Relaxed structures: P4/mbm Nb3Si2(100) on Fm-3m TiC(100)

2 cells of Nb3Si2(100) on 5 of TiC(100), with [001] along [01-3]; the film is strained by +1.8% and −2.2% in the plane and +0.2% along its normal. The learned potential PET-MAD placed the film on the substrate, for up to three pairs of terminations. DFT then relaxed up to 6 Å on each side of the interface, with the rest of the substrate held and the rest of the film rigid, and the same atoms of each slab alone.

The interface (30 C, 24 Nb, 16 Si and 30 Ti atoms), relaxed in r2SCAN+rVV10:
100
Lattice="3.0589 6.1178 0 -6.1178 3.0589 0 0 0 38.4" pbc="T T F"
C -0.001 0 6.607
C -3.06 3.059 6.607
C -0.001 3.059 6.607
C -3.06 6.118 6.607
C -0.001 6.118 6.607
Ti -1.531 1.53 6.708
Ti -4.59 4.589 6.708
Ti -1.531 4.589 6.708
Ti 1.528 4.589 6.708
Ti -1.531 7.648 6.708
Ti -0.001 0.002 8.797
C -1.531 1.529 8.781
Ti -3.06 3.061 8.797
Ti -0.001 3.061 8.797
C -4.59 4.588 8.781
C -1.531 4.588 8.781
C 1.528 4.588 8.781
Ti -3.06 6.12 8.797
Ti -0.001 6.12 8.797
C -1.531 7.647 8.781
Ti -1.531 1.532 10.942
C -3.059 3.058 10.934
C 0 3.058 10.934
Ti -4.589 4.591 10.942
Ti -1.531 4.591 10.942
Ti 1.528 4.591 10.942
C -3.059 6.117 10.934
C 0 6.117 10.934
C 3.059 6.117 10.934
Ti -1.53 7.65 10.942
C -1.528 1.532 13.089
Ti -0.012 3.041 13.076
Ti -6.104 3.069 13.081
Ti -3.062 3.061 13.102
C -4.589 4.582 13.12
C -1.54 4.588 13.104
C 1.536 4.579 13.118
Ti -3.049 6.104 13.082
Ti -0.016 6.127 13.069
C -1.529 7.646 13.117
Ti 1.535 4.575 15.12
Ti -1.53 1.506 15.208
Ti -1.537 4.579 15.236
C -0.001 6.097 15.209
Ti -1.567 7.664 15.247
C -3.073 3.071 15.296
C 0.021 3.052 15.261
Ti -4.574 4.597 15.266
C -3.067 9.146 15.309
C -3.085 6.124 15.352
Ti -0.032 6.15 17.195
C -1.55 1.53 17.322
Ti -0.058 2.922 17.302
Ti -3.057 3.055 17.383
C -1.489 4.592 17.458
C -1.49 7.628 17.509
Ti -2.99 9.127 17.453
C -4.614 4.577 17.631
Ti -2.985 6.046 17.55
C 1.401 4.998 18.412
Nb -1.784 1.088 19.338
Nb -0.457 4.416 19.398
Si -1.191 8.193 19.728
Nb -5.179 4.665 20.007
Si -2.697 5.445 20.157
Nb -3.717 7.786 20.382
Nb -2.273 3.219 21.486
Nb -0.64 6.285 21.53
Si 0.436 3.713 21.728
Si -1.002 0.784 21.761
Nb -4.88 2.684 22.575
Nb -3.407 5.709 22.639
Si -2.604 1.513 23.48
Si -1.079 4.558 23.474
Nb -0.027 2.126 23.82
Nb 1.516 5.177 23.779
Nb -3.077 3.657 24.829
Nb -1.547 6.716 24.829
Si -5.654 3.024 25.143
Si -4.125 6.083 25.143
Nb -1.825 1.124 26
Nb -0.295 4.183 26
Si -4.114 2.279 26.854
Si -2.584 5.338 26.854
Nb -5.18 4.712 27.141
Nb -3.65 7.771 27.141
Nb -2.082 3.169 28.153
Nb -0.553 6.228 28.153
Si -1.067 0.745 28.522
Si 0.462 3.804 28.522
Nb -4.882 2.655 29.341
Nb -3.353 5.714 29.341
Si -2.574 1.498 30.299
Si -1.044 4.557 30.299
Nb 0.013 2.117 30.461
Nb 1.542 5.176 30.461
Nb -3.263 3.753 31.329
Nb -1.734 6.812 31.329
Si -5.675 3.049 31.91
Si -4.146 6.108 31.91

The strained slab of P4/mbm Nb3Si2(100) alone (24 Nb and 16 Si atoms), relaxed in r2SCAN+rVV10:
40
Lattice="3.0589 6.1178 0 -6.1178 3.0589 0 0 0 25.6" pbc="T T F"
Nb -1.876 1.099 6.551
Nb -0.346 4.157 6.551
Si -4.169 2.247 6.996
Si -2.639 5.305 6.996
Nb -5.132 4.639 7.72
Nb -3.602 7.698 7.72
Nb -2.067 3.107 8.471
Nb -0.537 6.166 8.471
Si -1.058 0.69 8.931
Si 0.472 3.749 8.931
Nb -4.911 2.618 9.683
Nb -3.382 5.677 9.683
Si -2.647 1.486 10.557
Si -1.118 4.545 10.557
Nb -0.092 2.118 10.939
Nb 1.438 5.177 10.939
Nb -3.125 3.639 11.914
Nb -1.596 6.697 11.914
Si -5.703 3.006 12.228
Si -4.173 6.065 12.228
Nb -1.873 1.106 13.085
Nb -0.343 4.165 13.085
Si -4.162 2.26 13.939
Si -2.633 5.319 13.939
Nb -5.228 4.694 14.225
Nb -3.699 7.752 14.225
Nb -2.131 3.151 15.238
Nb -0.601 6.209 15.238
Si -1.115 0.727 15.607
Si 0.414 3.786 15.607
Nb -4.931 2.637 16.426
Nb -3.401 5.696 16.426
Si -2.622 1.48 17.384
Si -1.093 4.539 17.384
Nb -0.036 2.099 17.546
Nb 1.494 5.158 17.546
Nb -3.312 3.735 18.414
Nb -1.782 6.794 18.414
Si -5.723 3.031 18.995
Si -4.194 6.09 18.995

The interface (30 C, 24 Nb, 16 Si and 30 Ti atoms), relaxed in r2SCAN+rVV10:
100
Lattice="3.0589 6.1178 0 -6.1178 3.0589 0 0 0 38.4" pbc="T T F"
C -0.001 0 6.86
C -3.06 3.059 6.86
C -0.001 3.059 6.86
C -3.06 6.118 6.86
C -0.001 6.118 6.86
Ti -1.531 1.53 6.961
Ti -4.59 4.589 6.961
Ti -1.531 4.589 6.961
Ti 1.528 4.589 6.961
Ti -1.531 7.648 6.961
Ti -0.001 0.002 9.05
C -1.531 1.529 9.033
Ti -3.06 3.061 9.05
Ti -0.001 3.061 9.05
C -4.59 4.588 9.033
C -1.531 4.588 9.033
C 1.528 4.588 9.033
Ti -3.06 6.12 9.05
Ti -0.001 6.12 9.05
C -1.531 7.647 9.033
Ti -1.531 1.532 11.194
C -3.059 3.058 11.187
C 0 3.058 11.187
Ti -4.589 4.591 11.194
Ti -1.531 4.591 11.194
Ti 1.528 4.591 11.194
C -3.059 6.117 11.187
C 0 6.117 11.187
C 3.059 6.117 11.187
Ti -1.53 7.65 11.194
Ti -0.005 0.003 13.34
Ti -3.064 3.052 13.331
Ti 0.011 3.052 13.326
Ti -3.07 6.124 13.333
Ti 0.012 6.126 13.34
C -1.536 1.526 13.364
C -4.59 4.593 13.351
C -1.53 4.588 13.375
C 1.532 4.589 13.35
C -1.526 7.65 13.379
Ti -1.53 4.599 15.408
Ti -1.56 1.545 15.502
C -6.11 3.056 15.49
C -0.011 3.074 15.49
Ti -4.558 4.57 15.476
Ti 1.528 4.598 15.496
C -3.024 6.103 15.532
Ti -1.523 7.634 15.473
C -3.058 3.062 15.58
C -0.028 6.117 15.588
Ti -0.009 0.026 17.5
Ti 0.034 3.063 17.491
C -4.623 4.607 17.647
C 1.588 4.596 17.628
Ti -3.042 6.075 17.609
C -1.563 1.55 17.676
Ti -3.079 3.05 17.733
Ti 0.017 6.115 17.728
C -1.584 7.67 18.069
C -1.481 4.54 18.295
Si -1.511 1.279 19.575
Nb -4.996 4.652 19.748
Nb -3.684 7.72 19.707
Si -0.193 3.992 19.8
Nb -4.008 2.055 20.487
Nb -2.389 5.134 20.457
Si -0.113 0.214 21.54
Si 1.432 3.292 21.586
Nb 0.342 5.752 21.739
Nb -1.141 2.635 21.883
Nb -4.238 4.183 22.9
Nb -2.728 7.272 22.918
Si -3.224 1.761 23.105
Si -1.675 4.848 23.094
Nb -0.909 0.613 24.011
Nb 0.611 3.691 24.02
Si -4.726 2.528 24.871
Si -3.196 5.587 24.871
Nb -2.147 3.161 25.184
Nb -0.618 6.22 25.184
Nb -5.207 4.69 26.213
Nb -3.677 7.749 26.213
Si -1.666 0.998 26.527
Si -0.137 4.057 26.527
Nb -3.956 2.15 27.369
Nb -2.427 5.209 27.369
Si -0.143 0.243 28.238
Si 1.387 3.302 28.238
Nb -1.179 2.672 28.509
Nb 0.35 5.731 28.509
Nb -4.187 4.176 29.5
Nb -2.657 7.235 29.5
Si -3.164 1.753 29.855
Si -1.635 4.812 29.855
Nb -0.882 0.607 30.75
Nb 0.648 3.666 30.75
Si -4.668 2.505 31.603
Si -3.139 5.564 31.603
Nb -2.028 3.096 31.672
Nb -0.498 6.155 31.672

The strained slab of P4/mbm Nb3Si2(100) alone (24 Nb and 16 Si atoms), relaxed in r2SCAN+rVV10:
40
Lattice="3.0589 6.1178 0 -6.1178 3.0589 0 0 0 25.6" pbc="T T F"
Si -1.63 1.006 6.838
Si -0.101 4.064 6.838
Nb -5.045 4.624 6.807
Nb -3.516 7.683 6.807
Nb -3.92 2.149 7.716
Nb -2.391 5.208 7.716
Si -0.101 0.24 8.602
Si 1.428 3.299 8.602
Nb -1.114 2.659 8.992
Nb 0.415 5.718 8.992
Nb -4.214 4.208 9.956
Nb -2.685 7.266 9.956
Si -3.183 1.782 10.247
Si -1.653 4.841 10.247
Nb -0.882 0.632 11.108
Nb 0.648 3.691 11.108
Si -4.713 2.54 11.973
Si -3.184 5.599 11.973
Nb -2.134 3.173 12.287
Nb -0.605 6.232 12.287
Nb -5.194 4.702 13.316
Nb -3.664 7.76 13.316
Si -1.654 1.01 13.629
Si -0.124 4.069 13.629
Nb -3.944 2.162 14.471
Nb -2.414 5.221 14.471
Si -0.13 0.255 15.34
Si 1.399 3.314 15.34
Nb -1.167 2.684 15.611
Nb 0.363 5.743 15.611
Nb -4.174 4.188 16.602
Nb -2.645 7.247 16.602
Si -3.151 1.765 16.958
Si -1.622 4.824 16.958
Nb -0.869 0.619 17.852
Nb 0.661 3.678 17.852
Si -4.655 2.517 18.705
Si -3.126 5.576 18.705
Nb -2.015 3.108 18.774
Nb -0.486 6.167 18.774

The interface (30 C, 24 Nb, 16 Si and 30 Ti atoms), relaxed in r2SCAN+rVV10:
100
Lattice="3.0589 6.1178 0 -6.1178 3.0589 0 0 0 38.4" pbc="T T F"
C -0.001 0 6.757
C -3.06 3.059 6.757
C -0.001 3.059 6.757
C -3.06 6.118 6.757
C -0.001 6.118 6.757
Ti -1.531 1.53 6.858
Ti -4.59 4.589 6.858
Ti -1.531 4.589 6.858
Ti 1.528 4.589 6.858
Ti -1.531 7.648 6.858
Ti -0.001 0.002 8.947
C -1.531 1.529 8.93
Ti -3.06 3.061 8.947
Ti -0.001 3.061 8.947
C -4.59 4.588 8.93
C -1.531 4.588 8.93
C 1.528 4.588 8.93
Ti -3.06 6.12 8.947
Ti -0.001 6.12 8.947
C -1.531 7.647 8.93
Ti -1.531 1.532 11.091
C -3.059 3.058 11.084
C 0 3.058 11.084
Ti -4.589 4.591 11.091
Ti -1.531 4.591 11.091
Ti 1.528 4.591 11.091
C -3.059 6.117 11.084
C 0 6.117 11.084
C 3.059 6.117 11.084
Ti -1.53 7.65 11.091
Ti -0.003 0.003 13.233
Ti -3.063 3.066 13.232
Ti -0.003 3.065 13.226
Ti -3.064 6.123 13.237
Ti -0.005 6.12 13.233
C -1.532 1.535 13.267
C -4.59 4.592 13.261
C -1.536 4.591 13.252
C 1.527 4.593 13.253
C -1.536 7.649 13.262
C -0.008 0.013 15.426
Ti -1.539 1.533 15.368
C -3.07 3.068 15.443
C -0.006 3.065 15.38
Ti -4.596 4.597 15.374
Ti -1.552 4.588 15.372
Ti 1.536 4.612 15.373
C -0.001 6.135 15.4
Ti -1.535 7.653 15.373
C -3.073 6.123 15.451
Ti 0.045 3.102 17.392
Ti -0.073 6.112 17.447
Ti -6.096 3.051 17.49
Ti -3.112 3.09 17.528
C -1.545 4.597 17.544
Ti -3.086 6.138 17.548
C 1.537 4.618 17.63
C -1.553 7.633 17.606
C -4.636 4.592 17.702
C -1.481 1.56 17.793
Si -1.16 4.328 19.348
Si -2.468 1.4 19.464
Nb 0.039 1.873 19.833
Nb 1.446 4.976 19.826
Nb -1.392 6.468 20.831
Nb -2.962 3.405 20.946
Si -2.463 8.847 20.936
Si -3.967 5.856 20.983
Nb -1.712 0.882 21.936
Nb -0.199 3.94 21.89
Si -2.494 5.121 22.786
Si -0.994 8.134 22.785
Nb -5.063 4.463 23.121
Nb -3.551 7.537 23.106
Nb -2.034 2.95 24.145
Nb -0.493 6.003 24.153
Si -0.973 0.515 24.447
Si 0.547 3.563 24.431
Nb -4.806 2.421 25.301
Nb -3.276 5.48 25.301
Si -2.509 1.283 26.156
Si -0.979 4.342 26.156
Nb 0.061 1.899 26.467
Nb 1.591 4.958 26.467
Nb -3.026 3.446 27.446
Nb -1.496 6.505 27.446
Si -5.589 2.814 27.816
Si -4.059 5.873 27.816
Nb -1.727 0.884 28.681
Nb -0.197 3.943 28.681
Si -3.999 2.02 29.423
Si -2.47 5.079 29.423
Nb -5.047 4.455 29.901
Nb -3.517 7.514 29.901
Nb -1.984 2.925 30.682
Nb -0.455 5.984 30.682
Si -1.01 0.525 31.35
Si 0.519 3.584 31.35
Nb -4.784 2.4 31.776
Nb -3.255 5.459 31.776

The strained slab of P4/mbm Nb3Si2(100) alone (24 Nb and 16 Si atoms), relaxed in r2SCAN+rVV10:
40
Lattice="3.0589 6.1178 0 -6.1178 3.0589 0 0 0 25.6" pbc="T T F"
Si -2.529 1.303 6.586
Si -1 4.362 6.586
Nb -0.138 2.019 7.17
Nb 1.391 5.078 7.17
Nb -2.982 3.441 8.047
Nb -1.452 6.5 8.047
Si -5.554 2.815 8.175
Si -4.025 5.874 8.175
Nb -1.773 0.926 9.163
Nb -0.244 3.985 9.163
Si -4.075 2.076 9.979
Si -2.545 5.135 9.979
Nb -5.083 4.491 10.353
Nb -3.554 7.55 10.353
Nb -2.066 2.984 11.354
Nb -0.536 6.043 11.354
Si -1.004 0.539 11.664
Si 0.525 3.598 11.664
Nb -4.839 2.455 12.514
Nb -3.31 5.514 12.514
Si -2.542 1.317 13.368
Si -1.012 4.376 13.368
Nb 0.028 1.933 13.679
Nb 1.557 4.992 13.679
Nb -3.059 3.48 14.659
Nb -1.529 6.539 14.659
Si -5.622 2.848 15.029
Si -4.093 5.907 15.029
Nb -1.76 0.918 15.893
Nb -0.231 3.977 15.893
Si -4.032 2.054 16.635
Si -2.503 5.113 16.635
Nb -5.08 4.489 17.114
Nb -3.551 7.548 17.114
Nb -2.018 2.959 17.895
Nb -0.488 6.018 17.895
Si -1.043 0.559 18.563
Si 0.486 3.618 18.563
Nb -4.817 2.434 18.989
Nb -3.288 5.493 18.989
